Relaxed point defects in Sr3Ga4O9 (P-1)

Each is one defect in a periodic cell, named by the atoms that it adds and removes. Nearby atoms may have rearranged, and its site needn't be the most stable one. Unless it was free, the lattice is the bulk crystal's, which may come from another functional.

One interstitial Cu atom (CuGa24O54Sr18, charge +1), relaxed in r2SCAN:
97
Lattice="-8.9203 -7.7373 -0.0061 0.7408 -7.696 9.2726 -1.6747 7.7826 9.2763" pbc="T T T"
Sr -7.889 -7.22 1.593
Ga -2.423 -1.302 1.842
O -5.825 -5.853 1.887
O -1.483 -2.854 2.249
Ga -2.678 -4.235 2.467
O -8.832 -5.701 3.321
O -4.158 -3.659 3.441
O -2.922 -0.741 3.549
O -8.012 -9.136 3.569
Ga -4.321 -1.89 4.099
Sr -4.891 -6.01 4.235
Cu -7.467 -7.722 4.617
Sr -1.127 -1.678 5.026
Ga -8.611 -5.63 5.142
Ga -1.694 -5.79 5.15
O -3.086 -6.948 5.702
O -6.928 -6.312 5.671
O -1.02 0.878 5.685
O -1.863 -4.026 5.815
O -4.656 1.445 5.82
O -6.156 -9.765 5.934
O -8.609 -3.935 5.854
O -3.932 -1.946 5.9
Ga -3.348 -3.45 6.785
Ga -1.191 4.339 6.845
O -4.54 -4.838 6.987
O -2.324 2.942 7.152
Ga -3.595 -6.385 7.407
O -6.905 -1.84 7.41
O -0.203 -1.84 7.377
Ga -1.429 1.353 7.444
Sr -4.883 -0.37 7.533
Sr -7.058 -8.212 7.649
Sr -0.088 -4.36 7.597
Sr -6.85 -4.344 7.642
Sr -4.66 3.371 7.634
O -8.655 -6.196 8.171
O -1.94 -6.132 8.18
O -6.516 1.587 8.208
O -4.642 -7.577 8.331
O -9.23 0.148 8.304
O -2.475 0.154 8.356
O -5.065 -10.483 8.489
Ga -3.705 -9.207 8.531
O -9.568 -2.789 8.487
O -2.892 -2.79 8.452
Ga -8.271 -1.457 8.534
Ga -1.562 -1.485 8.524
Ga -8.32 -6.2 9.996
Ga -1.567 -6.18 9.99
O -6.966 -4.923 10.048
O -0.198 -4.912 10.035
Ga -6.137 1.573 10.019
O -4.825 2.894 10.08
O -7.384 -7.823 10.214
O -0.636 -7.815 10.177
O -5.208 -0.056 10.207
O -3.34 -9.24 10.342
O -1.176 -1.522 10.334
O -7.946 -1.448 10.361
Sr -5.186 -11.02 10.929
Sr -9.767 -3.303 10.892
Sr -3.031 -3.282 10.905
Sr -4.944 -7.289 11
Sr -2.792 0.455 11.016
Ga -8.447 -9.01 11.124
O -9.686 -5.806 11.115
O -2.931 -5.794 11.107
Ga -6.259 -1.259 11.108
O -5.362 -2.846 11.4
O -7.526 -10.574 11.462
Ga -8.732 -11.932 11.686
Ga -6.474 -4.262 11.694
O -5.76 -5.669 12.618
O -3.751 2.048 12.624
O -7.99 -3.731 12.659
O -1.27 -3.641 12.707
O -3.024 -1.352 12.737
O -5.201 -9.085 12.751
O -8.923 -8.474 12.846
O -6.682 -0.798 12.869
Ga -8.009 -2.041 13.386
Ga -1.415 -1.877 13.381
Sr -8.846 -6.038 13.519
Sr -2.158 -6.002 13.493
Sr -7.02 -9.309 14.281
Sr -4.794 -1.609 14.312
Ga -5.523 -5.733 14.439
O -6.944 -6.868 14.952
O -1.748 1.491 15.046
O -5.686 -3.967 15.107
O -1.137 -1.93 15.202
Ga -7.149 -3.427 16.119
O -8.347 -4.787 16.363
Ga -7.423 -6.35 16.679
O -4.011 -1.809 16.692
Sr -2.013 -0.302 16.787

One interstitial Cu atom (CuGa24O54Sr18, charge +3, atomic moments summing to 1.8 μB), loosely relaxed in r2SCAN:
97
Lattice="-8.9203 -7.7373 -0.0061 0.7408 -7.696 9.2726 -1.6747 7.7826 9.2763" pbc="T T T"
Sr -8.186 -7.196 1.123
Ga -2.472 -1.32 1.797
O -5.932 -6.033 2.113
O -1.448 -2.844 2.147
Ga -2.657 -4.19 2.466
O -8.476 -5.85 3.311
Cu -6.835 -7.106 3.493
O -4.095 -3.558 3.473
O -2.859 -0.716 3.514
O -7.97 -8.689 3.613
Ga -4.283 -1.796 4.135
Sr -2.941 1.676 4.27
Sr -4.602 -5.699 4.481
Sr -1.081 -1.596 5.048
Ga -1.608 -5.734 5.149
Ga -8.516 -5.816 5.189
O -6.825 -6.602 5.379
O -2.954 -6.951 5.749
O -1.014 0.851 5.697
O -8.493 -4.095 5.83
O -1.847 -3.989 5.814
O -6.154 -9.766 5.921
O -3.836 -1.859 5.923
O -4.68 1.469 5.873
Ga -3.32 -3.396 6.801
Ga -1.084 4.223 6.815
O -4.535 -4.808 6.901
O -2.292 2.911 7.224
Ga -3.563 -6.334 7.419
O -6.818 -1.813 7.402
O -0.22 -1.84 7.4
Ga -1.394 1.321 7.484
Sr -7.027 -8.262 7.628
Sr -0.071 -4.337 7.625
Sr -4.851 -0.339 7.585
Sr -4.668 3.369 7.675
Sr -6.831 -4.254 7.755
O -8.566 -6.219 8.117
O -1.929 -5.99 8.176
O -4.633 -7.5 8.329
O -6.635 1.53 8.336
O -9.319 -2.967 8.423
O -2.431 0.151 8.44
O -5.199 -10.361 8.497
Ga -3.76 -9.17 8.522
O -2.946 -2.785 8.502
Ga -8.239 -1.465 8.464
Ga -1.57 -1.517 8.57
O -0.783 -7.874 9.998
Ga -8.297 -6.244 9.969
Ga -1.625 -6.179 9.977
O -0.063 -5.117 10.111
O -7.029 -4.868 10.129
Ga -6.221 1.543 10.13
O -7.383 -7.861 10.22
O -5.117 3.022 10.166
O -3.404 -9.219 10.335
O -8.024 -1.345 10.313
O -5.216 -0.018 10.33
O -1.169 -1.639 10.373
Sr -9.768 -3.417 10.743
Sr -5.121 -10.984 10.941
Sr -4.981 -7.248 11.021
Sr -3.102 -3.289 10.984
Ga -8.426 -9.083 11.124
O -9.69 -5.871 11.069
O -2.943 -5.77 11.127
Ga -6.381 -1.185 11.131
Sr -2.74 0.35 11.121
O -7.469 -10.632 11.47
O -5.487 -2.716 11.62
Ga -8.582 -12.049 11.73
Ga -6.58 -4.182 11.78
O -5.82 -5.593 12.649
O -3.76 2.079 12.627
O -1.137 -3.791 12.727
O -8.152 -3.602 12.659
O -5.17 -9.031 12.781
O -8.915 -8.539 12.84
O -2.992 -1.51 12.832
O -6.93 -0.564 12.867
Ga -1.343 -2.009 13.398
Ga -8.185 -1.933 13.439
Sr -8.802 -6.079 13.461
Sr -6.992 -9.331 14.29
Sr -4.904 -1.629 14.286
Ga -5.535 -5.716 14.464
O -6.938 -6.872 14.936
O -1.669 1.541 15.011
O -5.709 -3.972 15.172
O -1.029 -2.032 15.211
Ga -7.175 -3.422 16.159
O -8.35 -4.789 16.436
Ga -7.456 -6.38 16.638
Sr -2.133 -0.32 16.586
O -4.107 -1.831 16.652
O -8.57 -7.659 17.37

One interstitial Cu atom (CuGa24O54Sr18, charge -1), loosely relaxed in r2SCAN:
97
Lattice="-8.9203 -7.7373 -0.0061 0.7408 -7.696 9.2726 -1.6747 7.7826 9.2763" pbc="T T T"
Sr -7.756 -7.428 1.758
Ga -2.436 -1.272 1.818
O -5.757 -5.897 1.999
O -1.511 -2.844 2.177
Ga -2.713 -4.213 2.465
O -8.817 -5.8 3.33
O -8.08 -9.17 3.501
O -4.17 -3.631 3.469
O -2.914 -0.726 3.538
Ga -4.32 -1.858 4.114
Sr -4.994 -6.046 4.306
Sr -2.872 1.703 4.286
Sr -1.044 -1.612 4.969
Ga -8.464 -5.822 5.143
Ga -1.742 -5.797 5.094
O -3.119 -6.931 5.706
O -1.906 -4.007 5.716
O -0.977 0.817 5.708
O -6.858 -6.342 5.792
O -8.595 -4.039 5.763
O -4.675 1.446 5.811
O -5.972 -9.57 5.86
O -3.91 -1.887 5.912
Ga -3.338 -3.405 6.761
Ga -1.118 4.251 6.811
O -4.512 -4.789 7.025
O -2.328 2.904 7.119
O -0.18 -1.817 7.338
Ga -3.582 -6.344 7.419
Sr -0.16 -4.321 7.417
O -6.796 -1.944 7.387
Ga -1.412 1.332 7.449
Sr -7.031 -8.152 7.547
Sr -4.924 -0.328 7.541
Sr -6.869 -4.414 7.639
Sr -4.675 3.385 7.637
O -8.666 -6.227 8.23
O -1.92 -6.103 8.194
O -9.258 -0.069 8.224
O -6.508 1.576 8.221
O -5.116 -10.423 8.418
O -4.636 -7.514 8.358
O -2.794 -2.827 8.436
O -2.469 0.141 8.366
Ga -3.74 -9.171 8.51
O -9.37 -3.021 8.461
Ga -8.201 -1.548 8.473
Ga -1.514 -1.476 8.52
Cu -7.25 -12.799 9.39
Ga -8.277 -6.219 10.046
Ga -1.545 -6.139 10.008
Ga -6.153 1.566 10.028
O -6.87 -4.993 10.109
O -0.289 -4.736 10.089
O -4.908 2.967 10.08
O -7.364 -7.858 10.237
O -0.62 -7.765 10.203
O -5.155 -0.052 10.207
O -3.363 -9.205 10.328
O -7.849 -1.543 10.303
O -1.143 -1.492 10.339
Sr -5.157 -11.046 10.889
Sr -9.743 -3.302 10.918
Sr -2.962 -3.275 10.91
Sr -4.975 -7.238 11.041
Sr -2.741 0.446 11.043
O -2.917 -5.778 11.143
Ga -6.201 -1.279 11.096
Ga -8.421 -9.032 11.169
O -9.64 -5.799 11.164
O -7.497 -10.592 11.541
O -5.3 -2.862 11.461
Ga -8.685 -11.959 11.814
Ga -6.48 -4.24 11.765
O -3.757 2.055 12.57
O -5.929 -5.71 12.728
O -7.971 -3.604 12.667
O -5.204 -9.039 12.787
O -1.259 -3.641 12.764
O -3.006 -1.35 12.782
O -6.704 -0.711 12.792
O -8.912 -8.472 12.882
Ga -1.399 -1.871 13.438
Ga -8.103 -1.849 13.361
Sr -8.767 -5.957 13.63
Sr -4.875 -1.603 14.297
Sr -7.01 -9.259 14.361
Ga -5.61 -5.755 14.569
O -1.813 1.458 14.995
O -5.644 -3.941 15.132
O -6.996 -6.852 15.177
O -1.097 -1.973 15.253
O -8.446 -4.645 15.838
Ga -7.188 -3.348 16.013
O -4.023 -1.773 16.693
Sr -1.992 -0.278 16.779
Ga -7.627 -6.135 16.95

One interstitial Cu atom (CuGa24O54Sr18, charge +2, atomic moments summing to 1 μB), loosely relaxed in r2SCAN:
97
Lattice="-8.9203 -7.7373 -0.0061 0.7408 -7.696 9.2726 -1.6747 7.7826 9.2763" pbc="T T T"
Sr -8.154 -7.239 1.187
Ga -2.472 -1.328 1.797
O -5.915 -5.977 2.103
O -1.477 -2.863 2.132
Ga -2.68 -4.206 2.466
O -8.49 -5.86 3.343
O -8.029 -8.828 3.522
Cu -6.851 -7.133 3.503
O -4.105 -3.563 3.483
O -2.861 -0.718 3.513
Ga -4.283 -1.8 4.135
Sr -2.906 1.681 4.277
Sr -4.689 -5.711 4.505
Sr -1.039 -1.587 5.019
Ga -1.627 -5.733 5.147
Ga -8.468 -5.813 5.226
O -6.791 -6.47 5.568
O -2.976 -6.941 5.75
O -0.998 0.854 5.707
O -8.548 -4.059 5.817
O -1.826 -3.98 5.809
O -6.175 -9.769 5.908
O -3.842 -1.859 5.925
O -4.673 1.459 5.861
Ga -3.293 -3.385 6.8
Ga -1.12 4.236 6.818
O -4.5 -4.786 6.941
O -2.326 2.911 7.197
Ga -3.558 -6.328 7.428
O -6.83 -1.849 7.383
O -0.198 -1.828 7.396
Ga -1.412 1.332 7.478
Sr -7.025 -8.184 7.564
Sr -0.065 -4.329 7.631
Sr -4.869 -0.349 7.584
Sr -6.835 -4.327 7.685
Sr -4.69 3.371 7.674
O -8.611 -6.202 8.153
O -1.917 -6 8.184
O -4.626 -7.503 8.336
O -6.619 1.522 8.322
O -9.38 -2.951 8.439
O -2.448 0.156 8.432
O -5.172 -10.395 8.483
Ga -3.76 -9.176 8.517
O -2.899 -2.781 8.498
Ga -8.243 -1.491 8.456
Ga -1.545 -1.492 8.561
O -0.772 -7.881 10.007
Ga -8.305 -6.222 9.99
Ga -1.601 -6.182 9.987
O -0.045 -5.121 10.121
O -7.002 -4.875 10.107
Ga -6.234 1.541 10.131
O -7.386 -7.846 10.223
O -5.104 3.008 10.151
O -3.404 -9.226 10.331
O -7.995 -1.369 10.294
O -5.219 -0.021 10.324
O -1.161 -1.606 10.369
Sr -9.764 -3.348 10.807
Sr -5.123 -11.007 10.937
Sr -4.975 -7.257 11.014
Sr -3.079 -3.283 10.972
Ga -8.417 -9.079 11.125
O -9.691 -5.841 11.097
O -2.931 -5.773 11.128
Ga -6.371 -1.191 11.143
Sr -2.746 0.368 11.111
O -7.472 -10.636 11.478
O -5.458 -2.726 11.601
Ga -8.573 -12.068 11.755
Ga -6.554 -4.191 11.762
O -5.809 -5.611 12.638
O -3.76 2.074 12.625
O -1.15 -3.773 12.71
O -8.105 -3.636 12.671
O -5.171 -9.032 12.782
O -8.915 -8.536 12.841
O -2.999 -1.491 12.821
O -6.944 -0.581 12.864
Ga -1.353 -1.997 13.392
Ga -8.222 -1.942 13.416
Sr -8.8 -6.07 13.474
Sr -7.002 -9.341 14.282
Sr -4.923 -1.614 14.272
Ga -5.529 -5.725 14.453
O -6.93 -6.882 14.938
O -1.686 1.535 15.01
O -5.711 -3.978 15.156
O -1.065 -2.017 15.209
Ga -7.185 -3.421 16.134
O -8.35 -4.8 16.412
Ga -7.45 -6.387 16.643
O -4.106 -1.823 16.642
Sr -2.125 -0.313 16.606
O -8.558 -7.661 17.387

One interstitial C atom (CGa24O54Sr18, charge +2), loosely relaxed in r2SCAN:
97
Lattice="-8.9203 -7.7373 -0.0061 0.7408 -7.696 9.2726 -1.6747 7.7826 9.2763" pbc="T T T"
Sr -8.026 -7.383 1.8
C -5.145 -5.339 1.89
Ga -2.538 -1.23 1.907
O -6.372 -5.405 2.067
O -1.684 -2.846 2.292
O -4.496 -4.39 2.558
O -8.987 -5.77 3.399
O -8.146 -9.158 3.551
O -2.875 -0.542 3.586
Sr -2.699 1.862 4.291
Ga -4.497 -0.863 4.43
Sr -4.942 -6.143 4.593
Sr -1.124 -1.675 5.002
Ga -8.497 -5.825 5.176
Ga -1.659 -5.815 5.203
O -4.712 0.815 5.404
O -3.022 -7.001 5.767
O -6.889 -6.363 5.801
O -8.605 -4.055 5.839
O -1.859 -4.042 5.833
O -4.056 -2.038 5.772
O -0.939 0.745 5.755
O -5.971 -9.761 5.918
Ga -3.36 -3.449 6.733
Ga -1.159 4.292 6.802
O -2.369 2.894 6.918
O -4.51 -4.874 6.951
O -6.967 -1.918 7.425
O -0.217 -1.917 7.384
Ga -1.437 1.355 7.438
Sr -7.149 -8.159 7.471
Ga -3.543 -6.387 7.452
Sr -6.849 -4.409 7.623
Sr -0.006 -4.399 7.616
Sr -4.842 -0.646 7.652
Sr -4.591 3.485 7.674
O -6.329 1.491 8.143
O -8.701 -6.125 8.224
O -1.914 -6.108 8.239
O -4.677 -7.588 8.268
O -2.481 0.157 8.341
O -4.816 -10.635 8.442
O -3.051 -2.665 8.388
O -9.167 0.165 8.441
Ga -3.666 -9.164 8.479
O -9.697 -2.784 8.49
Ga -1.583 -1.489 8.493
Ga -8.32 -1.518 8.561
Ga -5.729 1.421 9.867
O -4.188 2.495 9.915
Ga -8.281 -6.192 10.022
Ga -1.543 -6.133 10.052
O -6.847 -4.982 10.097
O -0.159 -4.884 10.087
O -7.399 -7.883 10.161
O -0.673 -7.811 10.234
O -5.13 -0.283 10.208
O -3.402 -9.077 10.316
O -1.218 -1.534 10.305
O -7.965 -1.537 10.384
Sr -5.413 -10.421 10.854
Sr -4.999 -6.999 10.858
Sr -3.076 -3.198 10.922
Sr -9.837 -3.274 10.967
Sr -2.694 0.458 11.031
Ga -8.529 -8.967 11.139
O -9.62 -5.766 11.165
O -2.917 -5.7 11.153
Ga -6.312 -1.313 11.174
Ga -4.204 3.353 11.545
O -7.611 -10.5 11.645
O -5.399 -2.847 11.646
Ga -8.731 -11.935 11.764
Ga -6.583 -4.233 11.789
O -5.225 -8.879 12.72
O -6.027 -5.744 12.664
O -8.059 -3.611 12.723
O -1.302 -3.566 12.696
O -3.773 2.027 12.689
O -8.996 -8.376 12.832
O -3.055 -1.312 12.781
O -6.826 -0.626 12.835
Ga -8.176 -1.857 13.42
Ga -1.438 -1.818 13.406
Sr -8.786 -5.996 13.572
Sr -7.111 -9.389 14.261
Sr -4.874 -1.648 14.254
Ga -5.549 -5.935 14.418
O -6.965 -6.991 15.034
O -5.522 -4.179 15.117
O -1.705 1.506 15.096
O -1.011 -1.903 15.196
Ga -7.021 -3.488 16.055
O -8.227 -4.817 16.393
O -3.958 -1.778 16.659
Ga -7.343 -6.404 16.753
Sr -1.952 -0.312 16.814

One interstitial C atom (CGa24O54Sr18, charge +4), loosely relaxed in r2SCAN:
97
Lattice="-8.9203 -7.7373 -0.0061 0.7408 -7.696 9.2726 -1.6747 7.7826 9.2763" pbc="T T T"
O -3.531 -1.986 1.083
O -1.215 -0.069 1.051
Sr -7.723 -7.332 1.857
O -5.758 -5.825 1.906
Ga -3.118 -3.622 1.937
Ga -2.732 -0.55 2.002
O -1.519 -3.448 3.138
O -8.943 -5.603 3.258
O -4.285 -3.676 3.338
O -8.042 -9.171 3.493
O -2.95 -0.853 3.769
C -1.759 -4.308 4.103
Ga -4.478 -1.927 4.074
Sr -4.91 -6.088 4.297
Sr -2.89 1.809 4.395
Sr -0.901 -1.411 5.018
Ga -8.461 -5.681 5.062
O -1.845 -3.885 5.327
O -0.93 0.917 5.641
O -3.144 -7.242 5.717
O -6.854 -6.265 5.657
O -8.579 -3.943 5.77
O -4.686 1.378 5.83
O -4.392 -2.187 5.884
O -6.028 -9.708 5.962
Ga -3.447 -3.5 6.661
Ga -1.118 4.347 6.793
O -4.383 -5.02 6.949
O -2.326 2.974 6.94
Ga -3.464 -6.57 7.412
O -6.975 -1.853 7.382
O -0.108 -1.802 7.351
Ga -1.394 1.43 7.368
Sr -7.041 -8.04 7.47
Sr -0.152 -4.367 7.499
Sr -6.779 -4.339 7.516
Sr -4.961 -0.389 7.512
Sr -4.636 3.283 7.594
O -1.796 -6.238 8.122
O -8.67 -6.003 8.143
O -2.659 -2.895 8.178
O -2.463 0.19 8.224
O -6.489 1.595 8.234
Ga -1.506 -1.416 8.431
Ga -3.564 -9.359 8.547
O -4.441 -7.704 8.502
O -9.727 -2.671 8.479
O -9.16 0.201 8.49
O -4.916 -10.609 8.595
Ga -8.28 -1.467 8.558
Ga -1.396 -6.161 9.896
Ga -8.319 -6.068 9.956
Ga -6.108 1.554 10.029
O -7.535 -7.785 10.081
O -6.819 -4.947 10.075
O -0.654 -4.523 10.088
O -4.597 2.753 10.11
O -5.158 -0.061 10.227
O -1.388 -1.402 10.297
O -7.85 -1.585 10.357
Sr -2.984 -3.335 10.611
Sr -2.8 0.72 10.827
Sr -5.551 -11.108 10.945
Sr -5.24 -7.208 10.932
Sr -9.733 -3.203 10.964
Ga -8.615 -8.896 11.052
O -2.776 -6.495 11.108
O -9.67 -5.674 11.105
Ga -6.208 -1.272 11.137
O -7.756 -10.467 11.496
O -5.206 -2.805 11.532
Ga -6.439 -4.183 11.736
Ga -0.025 -4.069 11.79
O -5.261 -9.065 12.555
O -5.71 -5.61 12.646
O -7.926 -3.627 12.7
O -1.575 -3.425 12.682
O -8.989 -8.316 12.773
O -6.726 -0.73 12.841
O -3.531 2.246 13.061
O -2.975 -0.667 13.155
Ga -8.097 -1.886 13.424
Ga -1.425 -1.688 13.422
Sr -8.801 -5.931 13.555
Sr -7.085 -9.271 14.254
Sr -4.974 -1.86 14.253
Ga -3.121 0.768 14.347
Ga -5.553 -5.772 14.472
O -6.991 -6.856 15.007
O -5.72 -4.038 15.188
O -0.939 -1.839 15.17
O -1.668 1.363 15.177
Ga -7.162 -3.415 16.188
O -8.383 -4.749 16.465
O -3.921 -1.896 16.644
Ga -7.436 -6.323 16.751
Sr -1.806 -0.533 17.033

One interstitial C atom (CGa24O54Sr18), loosely relaxed in r2SCAN:
97
Lattice="-8.9203 -7.7373 -0.0061 0.7408 -7.696 9.2726 -1.6747 7.7826 9.2763" pbc="T T T"
Sr -7.854 -7.271 1.708
O -5.829 -5.813 1.917
Sr -5.904 -3.301 1.895
Ga -2.354 -1.326 1.919
O -1.462 -2.911 2.267
Ga -2.681 -4.262 2.493
O -8.091 -9.089 3.413
O -8.778 -5.748 3.392
O -4.106 -3.686 3.559
O -2.828 -0.785 3.64
Ga -4.237 -1.906 4.209
Sr -4.945 -6.075 4.293
Sr -2.739 1.662 4.288
Sr -0.943 -1.695 5.019
Ga -8.415 -5.819 5.192
Ga -1.691 -5.829 5.164
O -3.096 -6.966 5.737
O -0.888 0.759 5.736
O -6.172 -9.697 5.836
O -6.789 -6.317 5.81
O -4.615 1.397 5.76
O -8.577 -4.05 5.86
O -1.785 -4.068 5.856
O -3.909 -1.996 6.012
Ga -3.258 -3.5 6.85
Ga -1.146 4.264 6.819
O -4.455 -4.866 7.129
O -2.312 2.871 7.083
O -6.916 -1.86 7.391
O -0.163 -1.86 7.393
Ga -1.398 1.298 7.445
Sr -7.085 -8.127 7.541
Ga -3.544 -6.446 7.47
Sr -4.911 -0.365 7.521
Sr -6.802 -4.378 7.636
Sr -4.655 3.338 7.568
Sr 0.008 -4.368 7.654
O -8.665 -6.192 8.224
O -1.874 -6.181 8.23
O -6.556 1.677 8.187
C -5.239 -10.558 8.293
O -9.205 0.172 8.284
O -4.583 -7.663 8.387
O -2.463 0.111 8.363
O -2.771 -2.876 8.518
O -9.633 -2.754 8.463
Ga -8.286 -1.467 8.51
Ga -3.647 -9.318 8.632
Ga -1.511 -1.512 8.551
O -6.301 -10.486 8.961
Ga -8.326 -6.18 10.045
Ga -1.505 -6.201 10.042
Ga -6.175 1.622 10.009
O -0.145 -4.917 10.12
O -7.082 -4.799 10.069
O -4.897 2.976 10.079
O -0.591 -7.843 10.225
O -5.219 -0.002 10.162
O -7.362 -7.786 10.269
O -7.917 -1.449 10.323
O -3.29 -9.261 10.447
O -1.124 -1.531 10.364
Sr -9.735 -3.289 10.902
Sr -2.999 -3.327 10.945
Sr -4.9 -7.322 11.027
Sr -2.764 0.422 11.038
Ga -6.24 -1.233 11.075
Ga -8.403 -9.009 11.166
O -9.704 -5.807 11.164
O -2.873 -5.845 11.175
O -5.345 -2.82 11.386
O -7.507 -10.55 11.697
Ga -6.523 -4.19 11.721
Ga -8.676 -11.958 11.791
O -5.853 -5.695 12.538
O -3.76 2.006 12.63
O -1.26 -3.659 12.741
O -7.979 -3.608 12.725
O -3.029 -1.385 12.752
O -6.69 -0.709 12.808
O -5.12 -9.085 12.857
O -8.944 -8.445 12.865
Ga -8.143 -1.804 13.301
Ga -1.407 -1.881 13.392
Sr -8.831 -6.023 13.554
Sr -7.048 -9.384 14.268
Ga -5.469 -5.81 14.33
Sr -4.836 -1.593 14.291
O -6.847 -6.959 14.915
O -5.604 -4.006 14.905
O -1.767 1.367 15.029
O -1.074 -1.974 15.197
Ga -7.181 -3.517 15.753
O -8.384 -4.901 15.978
Ga -7.414 -6.367 16.59
O -3.997 -1.857 16.705
Sr -1.974 -0.371 16.808

One interstitial C atom (CGa24O54Sr18, charge -2), loosely relaxed in r2SCAN:
97
Lattice="-8.9203 -7.7373 -0.0061 0.7408 -7.696 9.2726 -1.6747 7.7826 9.2763" pbc="T T T"
Sr -7.844 -7.297 1.681
Ga -2.378 -1.303 1.793
O -5.796 -5.874 1.919
O -1.496 -2.904 2.102
Ga -2.679 -4.254 2.452
O -8.126 -9.113 3.289
O -8.791 -5.784 3.388
O -4.131 -3.675 3.456
O -2.781 -0.784 3.546
Ga -4.208 -1.895 4.101
Sr -4.929 -6.061 4.306
Sr -2.772 1.642 4.271
Sr -0.883 -1.661 5.025
Ga -8.426 -5.859 5.195
Ga -1.637 -5.77 5.223
O -3.06 -6.924 5.748
O -0.948 0.793 5.749
O -6.867 -10.094 5.808
O -6.796 -6.371 5.785
O -8.581 -4.079 5.845
O -4.607 1.43 5.783
O -1.678 -4.009 5.925
O -3.799 -1.935 5.901
Ga -3.205 -3.417 6.823
Ga -1.14 4.261 6.818
O -4.427 -4.778 6.979
O -2.337 2.911 7.14
O -6.852 -1.928 7.38
O -0.307 -1.721 7.433
Ga -3.525 -6.344 7.466
Sr -4.85 -0.425 7.529
Ga -1.409 1.338 7.476
Sr -6.995 -8.331 7.642
Sr -6.781 -4.461 7.607
Sr -4.759 3.383 7.637
Sr -8.621 -11.83 7.751
O -8.654 -6.21 8.224
O -1.844 -6.04 8.196
O -6.467 1.444 8.209
C -5.205 -10.617 8.349
O -9.161 0.1 8.289
O -4.601 -7.433 8.443
Ga -3.836 -9.268 8.494
O -9.522 -2.826 8.455
O -2.975 -2.696 8.524
Ga -8.208 -1.512 8.511
O -2.503 0.223 8.456
Ga -1.614 -1.426 8.611
O -6.539 -10.44 8.906
Ga -8.296 -6.185 10.04
Ga -1.49 -6.133 10.002
O -6.975 -4.868 10.043
Ga -6.133 1.535 10.03
O -0.146 -4.839 10.142
O -4.753 2.78 10.084
O -0.58 -7.78 10.165
O -3.306 -9.188 10.334
O -7.368 -7.785 10.312
O -7.873 -1.477 10.333
O -5.195 -0.083 10.319
O -1.145 -1.533 10.401
Sr -5.225 -11.007 10.925
Sr -9.762 -3.298 10.854
Sr -4.887 -7.303 10.979
Sr -3.001 -3.288 10.971
Sr -2.781 0.488 11.104
Ga -8.399 -9.02 11.18
O -9.677 -5.799 11.151
O -2.853 -5.792 11.155
Ga -6.259 -1.283 11.204
O -5.328 -2.853 11.484
Ga -6.505 -4.236 11.716
Ga -8.677 -11.958 11.841
O -7.514 -10.544 11.787
O -5.855 -5.733 12.556
O -8.016 -3.663 12.611
O -3.714 2.097 12.689
O -5.098 -9.054 12.805
O -1.266 -3.656 12.784
O -3.017 -1.381 12.778
O -8.931 -8.441 12.884
O -6.764 -0.823 12.965
Ga -8.262 -1.926 13.328
Ga -1.392 -1.86 13.424
Sr -8.768 -6.01 13.582
Sr -6.99 -9.41 14.232
Ga -5.47 -5.804 14.353
Sr -4.789 -1.607 14.358
O -6.795 -7.022 14.924
O -5.671 -3.991 14.873
O -1.737 1.29 14.95
O -1.073 -1.963 15.231
Ga -7.209 -3.47 15.865
O -8.316 -5.002 15.985
Ga -7.352 -6.427 16.612
O -3.998 -1.801 16.731
Sr -1.991 -0.303 16.798

One interstitial C atom (CGa24O54Sr18, charge -1, atomic moments summing to 0.6 μB), loosely relaxed in r2SCAN:
97
Lattice="-8.9203 -7.7373 -0.0061 0.7408 -7.696 9.2726 -1.6747 7.7826 9.2763" pbc="T T T"
Sr -7.845 -7.284 1.676
O -5.809 -5.846 1.915
Ga -2.35 -1.303 1.863
O -1.48 -2.906 2.184
Ga -2.684 -4.255 2.467
O -8.122 -9.103 3.3
O -8.781 -5.78 3.384
O -4.122 -3.678 3.501
O -2.789 -0.781 3.601
Ga -4.22 -1.896 4.139
Sr -4.943 -6.068 4.298
Sr -2.756 1.653 4.285
Sr -0.882 -1.677 5.028
Ga -8.414 -5.854 5.189
Ga -1.667 -5.79 5.188
O -3.071 -6.951 5.737
O -0.923 0.777 5.747
O -6.677 -9.952 5.811
O -6.791 -6.366 5.801
O -8.57 -4.073 5.835
O -4.615 1.444 5.779
O -1.745 -4.033 5.894
O -3.862 -1.955 5.942
Ga -3.247 -3.443 6.835
Ga -1.125 4.256 6.813
O -4.441 -4.824 7.037
O -2.319 2.896 7.116
O -6.861 -1.896 7.377
O -0.273 -1.799 7.425
Ga -3.532 -6.392 7.459
Sr -4.865 -0.394 7.535
Ga -1.399 1.322 7.469
Sr -7.075 -8.251 7.605
Sr -6.794 -4.427 7.617
Sr -4.702 3.36 7.597
Sr 0.133 -4.23 7.684
O -8.652 -6.212 8.227
O -1.857 -6.082 8.205
O -6.497 1.533 8.202
C -5.237 -10.54 8.33
O -9.178 0.105 8.281
O -4.581 -7.558 8.4
O -2.488 0.186 8.426
O -9.523 -2.834 8.456
O -2.939 -2.745 8.529
Ga -8.22 -1.506 8.51
Ga -3.727 -9.293 8.581
Ga -1.589 -1.462 8.591
O -6.431 -10.375 8.939
Ga -8.299 -6.185 10.045
Ga -1.504 -6.16 10.017
O -6.979 -4.868 10.048
Ga -6.145 1.57 10.024
O -0.153 -4.87 10.128
O -4.831 2.886 10.072
O -0.587 -7.803 10.177
O -7.366 -7.79 10.299
O -7.878 -1.467 10.329
O -5.192 -0.045 10.266
O -3.283 -9.213 10.401
O -1.141 -1.536 10.39
Sr -9.759 -3.301 10.867
Sr -5.192 -10.992 11.021
Sr -4.905 -7.305 10.995
Sr -2.991 -3.306 10.963
Sr -2.756 0.455 11.08
Ga -8.4 -9.025 11.172
O -9.679 -5.803 11.158
O -2.867 -5.817 11.164
Ga -6.241 -1.26 11.158
O -5.322 -2.834 11.462
O -7.509 -10.556 11.743
Ga -6.503 -4.214 11.711
Ga -8.672 -11.967 11.82
O -5.847 -5.706 12.557
O -8.005 -3.646 12.632
O -3.74 2.053 12.656
O -5.104 -9.064 12.807
O -1.256 -3.663 12.77
O -3.009 -1.384 12.776
O -8.927 -8.448 12.878
O -6.733 -0.785 12.913
Ga -8.228 -1.881 13.291
Ga -1.384 -1.877 13.415
Sr -8.79 -6.014 13.567
Sr -6.995 -9.398 14.242
Sr -4.794 -1.608 14.319
Ga -5.479 -5.785 14.354
O -6.819 -6.989 14.916
O -5.673 -3.977 14.907
O -1.746 1.356 14.993
O -1.074 -1.973 15.225
Ga -7.232 -3.484 15.842
O -8.345 -4.97 16.032
Ga -7.373 -6.421 16.606
O -4.001 -1.823 16.712
Sr -1.988 -0.322 16.786
